Relaxed structures from a DFT study of atomic Cu adsorbed on Al-terminated θ-CuAl2(001) precovered with 21.9 Cu per nm²

They can include metastable forms and reference structures, such as a clean host or a free molecule. Learned potentials proposed many of the starting structures, and made any amorphous part.

A slab (Al64Cu57), relaxed in rev-vdW-DF2 with the first 48 atoms held:
121
Lattice="12.0884 0 0 0 12.0884 0 0 0 25" pbc="T T F"
Al 3.979 0.957 6
Al 10.023 0.957 6
Al 0.957 2.065 6
Al 7.001 2.065 6
Al 5.088 3.979 6
Al 11.132 3.979 6
Al 2.065 5.088 6
Al 8.11 5.088 6
Al 3.979 7.001 6
Al 10.023 7.001 6
Al 0.957 8.11 6
Al 7.001 8.11 6
Al 5.088 10.023 6
Al 11.132 10.023 6
Al 2.065 11.132 6
Al 8.11 11.132 6
Cu 0 0 7.218
Cu 6.044 0 7.218
Cu 3.022 3.022 7.218
Cu 9.066 3.022 7.218
Cu 0 6.044 7.218
Cu 6.044 6.044 7.218
Cu 3.022 9.066 7.218
Cu 9.066 9.066 7.218
Al 2.065 0.957 8.435
Al 8.11 0.957 8.435
Al 5.088 2.065 8.435
Al 11.132 2.065 8.435
Al 0.957 3.979 8.435
Al 7.001 3.979 8.435
Al 3.979 5.088 8.435
Al 10.023 5.088 8.435
Al 2.065 7.001 8.435
Al 8.11 7.001 8.435
Al 5.088 8.11 8.435
Al 11.132 8.11 8.435
Al 0.957 10.023 8.435
Al 7.001 10.023 8.435
Al 3.979 11.132 8.435
Al 10.023 11.132 8.435
Cu 0 0 9.653
Cu 6.044 0 9.653
Cu 3.022 3.022 9.653
Cu 9.066 3.022 9.653
Cu 0 6.044 9.653
Cu 6.044 6.044 9.653
Cu 3.022 9.066 9.653
Cu 9.066 9.066 9.653
Al 8.084 5.034 10.742
Al 2.059 5.052 10.732
Al 5.145 10.004 10.669
Al 4.043 1.018 10.806
Al 0.931 2.101 10.807
Al 11.14 3.97 10.839
Al 3.986 7.008 10.813
Al 8.175 11.12 10.767
Al 2.086 11.182 10.795
Al 10.028 0.965 10.851
Al 7.011 2.088 10.867
Al 5.118 3.979 10.875
Al 10.085 7.007 10.863
Al 1.072 8.038 10.867
Al 11.168 9.981 10.857
Al 7.054 8.079 10.96
Cu 6.163 0.008 12.08
Cu 11.995 0.018 12.096
Cu 9.102 3.009 12.102
Cu 3.078 3.056 12.078
Cu 0.008 5.971 12.07
Cu 3.123 9.153 12.102
Cu 5.978 6.021 12.155
Cu 9.196 8.977 12.195
Cu 8.351 6.488 12.644
Cu 2.314 6.472 12.745
Cu 11.727 8.39 12.884
Al 3.903 11.587 13.039
Cu 5.539 9.753 13.065
Al 1.853 1.21 13.176
Al 10.181 4.923 13.307
Al 1.254 10.357 13.317
Al 8.092 1.187 13.364
Al 11.127 2.045 13.351
Al 5.216 2.081 13.368
Al 1.095 4.07 13.361
Al 7.133 4.108 13.475
Al 4.113 4.844 13.486
Al 7.829 10.606 13.462
Al 4.406 7.582 13.579
Al 10.511 10.525 13.776
Al 7.103 8.106 13.97
Al 9.808 7.471 14.343
Cu 3.423 9.737 14.544
Cu 0.159 0.031 14.606
Cu 3.121 2.847 14.62
Cu 12.026 6.18 14.581
Al 1.68 7.983 14.563
Cu 6.061 11.993 14.572
Cu 9.154 3.077 14.716
Cu 5.968 6.022 14.78
Cu 2.656 0.073 15.18
Cu 11.463 3.794 15.229
Cu 5.253 3.753 15.421
Cu 8.656 11.918 15.386
Cu 7.053 2.046 15.469
Cu 1.021 2.096 15.471
Cu 3.52 6.286 15.567
Cu 11.562 8.596 15.565
Cu 1.718 4.609 15.704
Cu 9.772 5.476 15.749
Cu 9.138 9.381 15.71
Cu 6.851 10 15.75
Cu 4.64 1.337 15.85
Cu 10.583 1.379 15.755
Cu 7.554 4.562 15.934
Cu 5.303 8.18 15.863
Cu 1.277 10.215 15.9
Cu 7.875 7.135 16.038
Cu 10.92 10.961 16.216
Cu 4.59 10.824 16.27
Cu 1.225 6.863 16.602
Cu 3.03 8.564 16.631

A slab (Al64Cu57), relaxed in rev-vdW-DF2 with the first 48 atoms held:
121
Lattice="12.0884 0 0 0 12.0884 0 0 0 25" pbc="T T F"
Al 3.979 0.957 6
Al 10.023 0.957 6
Al 0.957 2.065 6
Al 7.001 2.065 6
Al 5.088 3.979 6
Al 11.132 3.979 6
Al 2.065 5.088 6
Al 8.11 5.088 6
Al 3.979 7.001 6
Al 10.023 7.001 6
Al 0.957 8.11 6
Al 7.001 8.11 6
Al 5.088 10.023 6
Al 11.132 10.023 6
Al 2.065 11.132 6
Al 8.11 11.132 6
Cu 0 0 7.218
Cu 6.044 0 7.218
Cu 3.022 3.022 7.218
Cu 9.066 3.022 7.218
Cu 0 6.044 7.218
Cu 6.044 6.044 7.218
Cu 3.022 9.066 7.218
Cu 9.066 9.066 7.218
Al 2.065 0.957 8.435
Al 8.11 0.957 8.435
Al 5.088 2.065 8.435
Al 11.132 2.065 8.435
Al 0.957 3.979 8.435
Al 7.001 3.979 8.435
Al 3.979 5.088 8.435
Al 10.023 5.088 8.435
Al 2.065 7.001 8.435
Al 8.11 7.001 8.435
Al 5.088 8.11 8.435
Al 11.132 8.11 8.435
Al 0.957 10.023 8.435
Al 7.001 10.023 8.435
Al 3.979 11.132 8.435
Al 10.023 11.132 8.435
Cu 0 0 9.653
Cu 6.044 0 9.653
Cu 3.022 3.022 9.653
Cu 9.066 3.022 9.653
Cu 0 6.044 9.653
Cu 6.044 6.044 9.653
Cu 3.022 9.066 9.653
Cu 9.066 9.066 9.653
Al 8.111 5.074 10.635
Al 2.074 5.082 10.684
Al 5.069 10.092 10.707
Al 11.116 10.089 10.69
Al 11.193 3.943 10.775
Al 5.156 3.954 10.777
Al 0.976 8.132 10.823
Al 7.018 8.14 10.803
Al 2.125 11.162 10.834
Al 8.175 11.173 10.82
Al 4.021 0.963 10.89
Al 10.056 0.967 10.88
Al 1.013 2.043 10.87
Al 7.055 2.056 10.895
Al 10.056 7.005 10.925
Al 4.017 7.013 10.951
Cu 6.125 0.005 12.093
Cu 3.089 3.045 12.078
Cu 9.087 3.052 12.114
Cu 6.147 6.09 12.15
Cu 3.061 9.084 12.143
Cu 9.132 9.095 12.125
Cu 0.067 12.066 12.099
Cu 0.08 6.09 12.152
Cu 5.446 8.802 12.711
Cu 11.498 8.881 12.731
Cu 8.514 5.637 12.898
Cu 2.416 5.66 13.007
Al 2.165 1.007 13.336
Al 11.095 1.831 13.306
Al 1.031 3.678 13.343
Al 7.362 10.329 13.345
Al 8.243 0.974 13.386
Al 5.105 1.867 13.367
Al 10.631 4.53 13.392
Al 4.618 4.59 13.379
Al 1.324 10.395 13.409
Al 4.18 11.102 13.41
Al 10.233 11.102 13.49
Al 7.142 3.718 13.563
Al 7.412 7.694 13.677
Al 10.225 7.083 13.849
Al 1.26 7.762 13.819
Al 4.141 7.114 13.887
Cu 3.156 3.06 14.552
Cu 9.279 3.032 14.724
Cu 3.199 9.168 14.739
Cu 6.186 12.048 14.66
Cu 0.223 0.095 14.77
Cu 0.261 5.744 14.756
Cu 9.248 9.105 14.76
Cu 6.235 5.882 14.87
Cu 11.7 3.155 15.342
Cu 2.542 11.532 15.335
Cu 5.556 3.35 15.444
Cu 8.409 11.36 15.404
Cu 10.15 0.923 15.484
Cu 6.868 9.275 15.564
Cu 4.308 1.083 15.704
Cu 7.453 1.778 15.672
Cu 10.139 5.258 15.739
Cu 0.986 9.559 15.726
Cu 3.994 5.337 15.793
Cu 8.372 6.951 15.784
Cu 11.327 7.875 15.815
Cu 1.664 1.766 15.9
Cu 2.227 7.036 15.889
Cu 4.788 10.528 15.929
Cu 10.838 10.518 15.886
Cu 7.795 4.429 16.008
Cu 4.912 7.838 16.035
Cu 1.707 4.398 16.069
Cu 3.589 3.118 16.93

A slab (Al64Cu57), relaxed in rev-vdW-DF2 with the first 48 atoms held:
121
Lattice="12.0884 0 0 0 12.0884 0 0 0 25" pbc="T T F"
Al 3.979 0.957 6
Al 10.023 0.957 6
Al 0.957 2.065 6
Al 7.001 2.065 6
Al 5.088 3.979 6
Al 11.132 3.979 6
Al 2.065 5.088 6
Al 8.11 5.088 6
Al 3.979 7.001 6
Al 10.023 7.001 6
Al 0.957 8.11 6
Al 7.001 8.11 6
Al 5.088 10.023 6
Al 11.132 10.023 6
Al 2.065 11.132 6
Al 8.11 11.132 6
Cu 0 0 7.218
Cu 6.044 0 7.218
Cu 3.022 3.022 7.218
Cu 9.066 3.022 7.218
Cu 0 6.044 7.218
Cu 6.044 6.044 7.218
Cu 3.022 9.066 7.218
Cu 9.066 9.066 7.218
Al 2.065 0.957 8.435
Al 8.11 0.957 8.435
Al 5.088 2.065 8.435
Al 11.132 2.065 8.435
Al 0.957 3.979 8.435
Al 7.001 3.979 8.435
Al 3.979 5.088 8.435
Al 10.023 5.088 8.435
Al 2.065 7.001 8.435
Al 8.11 7.001 8.435
Al 5.088 8.11 8.435
Al 11.132 8.11 8.435
Al 0.957 10.023 8.435
Al 7.001 10.023 8.435
Al 3.979 11.132 8.435
Al 10.023 11.132 8.435
Cu 0 0 9.653
Cu 6.044 0 9.653
Cu 3.022 3.022 9.653
Cu 9.066 3.022 9.653
Cu 0 6.044 9.653
Cu 6.044 6.044 9.653
Cu 3.022 9.066 9.653
Cu 9.066 9.066 9.653
Al 8.098 5.079 10.604
Al 2.085 5.063 10.747
Al 0.967 2.059 10.841
Al 6.988 2.099 10.806
Al 5.122 3.977 10.841
Al 11.181 3.985 10.828
Al 10.037 7.016 10.788
Al 4.104 7.059 10.846
Al 7.033 8.142 10.78
Al 11.187 10.008 10.819
Al 5.041 10.092 10.823
Al 2.079 11.132 10.778
Al 8.105 11.199 10.842
Al 3.966 0.973 10.861
Al 10.03 1.004 10.856
Al 1.01 8.071 10.865
Cu 5.945 0.057 12.126
Cu 3.037 3.021 12.097
Cu 9.121 3.214 12.134
Cu 6.242 6.041 12.133
Cu 0.028 6.05 12.145
Cu 3.034 9.085 12.143
Cu 9.128 9.219 12.138
Cu 12.086 12.075 12.128
Cu 2.432 6.609 12.604
Cu 5.45 8.447 12.69
Cu 8.832 5.675 12.769
Al 7.899 1.33 13.21
Al 4.221 4.95 13.221
Al 10.961 1.885 13.345
Al 9.741 11.485 13.291
Al 1.868 1.338 13.415
Cu 11.425 9.815 13.403
Al 7.158 10.253 13.368
Al 4.925 2.031 13.456
Al 6.957 4.058 13.476
Al 10.458 7.48 13.461
Al 1.676 10.667 13.469
Al 1.429 4.5 13.612
Al 10.809 4.546 13.67
Al 7.586 7.532 13.696
Al 4.364 10.693 13.713
Al 0.97 8.066 13.89
Al 3.655 7.812 14.322
Cu 6.205 0.096 14.601
Cu 0.139 0.131 14.734
Cu 9.049 3.153 14.717
Cu 9.096 9.219 14.699
Cu 5.704 6.312 14.81
Cu 2.943 3.034 14.883
Cu 0.471 2.661 15.07
Cu 11.973 6.167 15.166
Cu 5.696 8.955 15.158
Cu 8.57 0.365 15.332
Cu 9.457 6.201 15.29
Cu 2.718 11.962 15.305
Cu 6.912 2.297 15.412
Cu 5.163 3.935 15.364
Cu 3.265 5.575 15.382
Cu 11.139 8.359 15.749
Cu 0.803 10.017 15.716
Cu 7.493 4.86 15.792
Cu 10.455 10.912 15.788
Cu 4.562 1.454 15.862
Cu 10.57 1.543 15.899
Cu 3.153 9.563 15.991
Cu 7.429 10.398 16
Cu 10.822 4.137 16.12
Cu 1.766 7.481 16.143
Cu 7.522 7.572 16.108
Cu 1.285 4.602 16.255
Cu 4.951 11.095 16.282
Cu 4.359 7.455 16.607

A slab (Al64Cu57), relaxed in rev-vdW-DF2 with the first 48 atoms held:
121
Lattice="12.0884 0 0 0 12.0884 0 0 0 25" pbc="T T F"
Al 3.979 0.957 6
Al 10.023 0.957 6
Al 0.957 2.065 6
Al 7.001 2.065 6
Al 5.088 3.979 6
Al 11.132 3.979 6
Al 2.065 5.088 6
Al 8.11 5.088 6
Al 3.979 7.001 6
Al 10.023 7.001 6
Al 0.957 8.11 6
Al 7.001 8.11 6
Al 5.088 10.023 6
Al 11.132 10.023 6
Al 2.065 11.132 6
Al 8.11 11.132 6
Cu 0 0 7.218
Cu 6.044 0 7.218
Cu 3.022 3.022 7.218
Cu 9.066 3.022 7.218
Cu 0 6.044 7.218
Cu 6.044 6.044 7.218
Cu 3.022 9.066 7.218
Cu 9.066 9.066 7.218
Al 2.065 0.957 8.435
Al 8.11 0.957 8.435
Al 5.088 2.065 8.435
Al 11.132 2.065 8.435
Al 0.957 3.979 8.435
Al 7.001 3.979 8.435
Al 3.979 5.088 8.435
Al 10.023 5.088 8.435
Al 2.065 7.001 8.435
Al 8.11 7.001 8.435
Al 5.088 8.11 8.435
Al 11.132 8.11 8.435
Al 0.957 10.023 8.435
Al 7.001 10.023 8.435
Al 3.979 11.132 8.435
Al 10.023 11.132 8.435
Cu 0 0 9.653
Cu 6.044 0 9.653
Cu 3.022 3.022 9.653
Cu 9.066 3.022 9.653
Cu 0 6.044 9.653
Cu 6.044 6.044 9.653
Cu 3.022 9.066 9.653
Cu 9.066 9.066 9.653
Al 2.122 5.106 10.669
Al 5.062 10.077 10.742
Al 11.126 10.058 10.732
Al 9.997 0.92 10.807
Al 1.02 2.003 10.805
Al 11.152 3.929 10.795
Al 5.152 3.99 10.767
Al 0.964 8.102 10.813
Al 8.117 11.141 10.839
Al 3.988 0.934 10.868
Al 7.005 2.058 10.85
Al 8.145 5.129 10.857
Al 10.137 7.072 10.866
Al 7.063 8.103 10.863
Al 2.095 11.131 10.876
Al 4.031 7.031 10.96
Cu 6.078 0.013 12.102
Cu 3.141 3.014 12.08
Cu 8.972 3.005 12.096
Cu 0.099 5.957 12.103
Cu 9.074 9.141 12.07
Cu 0.055 12.054 12.078
Cu 6.172 6.132 12.195
Cu 2.955 9.09 12.156
Cu 5.327 8.62 12.643
Cu 11.38 8.636 12.745
Cu 8.705 6.72 12.883
Al 0.881 3.523 13.038
Cu 2.517 5.358 13.064
Al 10.918 1.811 13.175
Al 10.321 4.751 13.318
Al 7.157 10.186 13.306
Al 2.193 0.943 13.368
Al 8.102 0.977 13.351
Al 5.07 1.836 13.364
Al 10.161 11.04 13.361
Al 4.806 4.505 13.463
Al 1.088 10.266 13.49
Al 4.109 11.002 13.474
Al 1.384 7.527 13.577
Al 7.489 4.586 13.775
Al 4.079 7.005 13.972
Al 6.784 7.64 14.344
Cu 0.402 5.372 14.546
Cu 0.098 0.176 14.621
Cu 9.224 2.989 14.605
Cu 3.036 3.119 14.572
Al 10.746 7.125 14.564
Cu 9.002 8.929 14.579
Cu 6.13 12.032 14.715
Cu 2.942 9.088 14.784
Cu 11.723 2.946 15.179
Cu 8.439 11.315 15.227
Cu 5.631 3.192 15.388
Cu 2.237 11.365 15.416
Cu 10.085 0.924 15.469
Cu 4.035 0.981 15.472
Cu 8.538 6.508 15.559
Cu 0.489 8.816 15.564
Cu 6.114 5.728 15.705
Cu 6.749 9.634 15.749
Cu 10.78 10.5 15.703
Cu 7.559 1.641 15.755
Cu 3.826 5.111 15.751
Cu 1.619 1.687 15.853
Cu 10.342 4.892 15.9
Cu 2.275 6.93 15.864
Cu 4.532 10.549 15.935
Cu 4.852 7.977 16.039
Cu 7.895 4.146 16.215
Cu 1.565 4.287 16.275
Cu 0.003 6.542 16.634
Cu 10.284 8.244 16.601

A slab (Al64Cu56), relaxed in rev-vdW-DF2 with the first 48 atoms held:
120
Lattice="12.0884 0 0 0 12.0884 0 0 0 25" pbc="T T F"
Al 3.979 0.957 6
Al 10.023 0.957 6
Al 0.957 2.065 6
Al 7.001 2.065 6
Al 5.088 3.979 6
Al 11.132 3.979 6
Al 2.065 5.088 6
Al 8.11 5.088 6
Al 3.979 7.001 6
Al 10.023 7.001 6
Al 0.957 8.11 6
Al 7.001 8.11 6
Al 5.088 10.023 6
Al 11.132 10.023 6
Al 2.065 11.132 6
Al 8.11 11.132 6
Cu 0 0 7.218
Cu 6.044 0 7.218
Cu 3.022 3.022 7.218
Cu 9.066 3.022 7.218
Cu 0 6.044 7.218
Cu 6.044 6.044 7.218
Cu 3.022 9.066 7.218
Cu 9.066 9.066 7.218
Al 2.065 0.957 8.435
Al 8.11 0.957 8.435
Al 5.088 2.065 8.435
Al 11.132 2.065 8.435
Al 0.957 3.979 8.435
Al 7.001 3.979 8.435
Al 3.979 5.088 8.435
Al 10.023 5.088 8.435
Al 2.065 7.001 8.435
Al 8.11 7.001 8.435
Al 5.088 8.11 8.435
Al 11.132 8.11 8.435
Al 0.957 10.023 8.435
Al 7.001 10.023 8.435
Al 3.979 11.132 8.435
Al 10.023 11.132 8.435
Cu 0 0 9.653
Cu 6.044 0 9.653
Cu 3.022 3.022 9.653
Cu 9.066 3.022 9.653
Cu 0 6.044 9.653
Cu 6.044 6.044 9.653
Cu 3.022 9.066 9.653
Cu 9.066 9.066 9.653
Al 2.137 5.101 10.728
Al 3.993 0.943 10.846
Al 9.998 0.939 10.803
Al 5.122 3.985 10.759
Al 8.135 5.123 10.807
Al 0.939 8.109 10.787
Al 11.141 10.009 10.836
Al 5.075 10.062 10.763
Al 8.14 11.138 10.832
Al 2.074 11.163 10.833
Al 0.991 2.031 10.885
Al 7.011 2.07 10.853
Al 11.149 3.943 10.857
Al 4.023 7.06 10.939
Al 10.17 7.072 10.855
Al 7.051 8.086 10.908
Cu 6.103 0.012 12.08
Cu 3.063 2.986 12.099
Cu 9.005 3.05 12.1
Cu 0.157 5.901 12.12
Cu 9.116 9.133 12.069
Cu 2.921 9.181 12.087
Cu 0.034 12.039 12.069
Cu 6.084 6.079 12.156
Cu 8.592 6.746 12.704
Cu 5.221 8.6 12.718
Al 10.985 1.866 13.14
Cu 2.537 5.257 13.189
Cu 11.13 8.072 13.161
Al 7.126 10.138 13.234
Al 8.093 1.008 13.344
Al 10.11 11.05 13.3
Al 2.143 0.865 13.351
Al 5.023 1.74 13.359
Al 0.798 3.647 13.375
Al 10.277 5.029 13.381
Al 1.604 7.502 13.351
Al 0.903 10.112 13.376
Al 4.817 4.383 13.459
Al 4.135 10.98 13.484
Al 7.452 4.434 13.634
Al 4.188 6.835 14.079
Al 6.797 7.525 14.235
Cu 0.043 0.045 14.595
Cu 3.104 2.961 14.583
Cu 9.288 3.028 14.59
Cu 8.926 8.78 14.557
Cu 0.163 6.049 14.674
Cu 3.082 8.982 14.667
Cu 6.145 11.999 14.718
Cu 8.689 6.107 15.124
Cu 8.432 11.181 15.169
Cu 10.006 0.81 15.309
Cu 11.636 2.68 15.349
Cu 3.934 0.762 15.383
Cu 5.664 3.068 15.376
Cu 0.643 8.64 15.365
Cu 2.109 11.131 15.38
Cu 10.815 10.147 15.477
Cu 6.653 9.646 15.645
Cu 7.623 1.58 15.746
Cu 6.117 5.621 15.688
Cu 2.302 6.794 15.733
Cu 1.608 1.532 15.801
Cu 1.389 4.271 15.81
Cu 3.825 4.935 15.799
Cu 10.559 4.816 15.929
Al 10.594 7.51 15.883
Cu 4.46 10.482 15.976
Cu 4.954 7.911 16.117
Cu 7.873 4.035 16.217
Cu 7.512 7.591 16.567
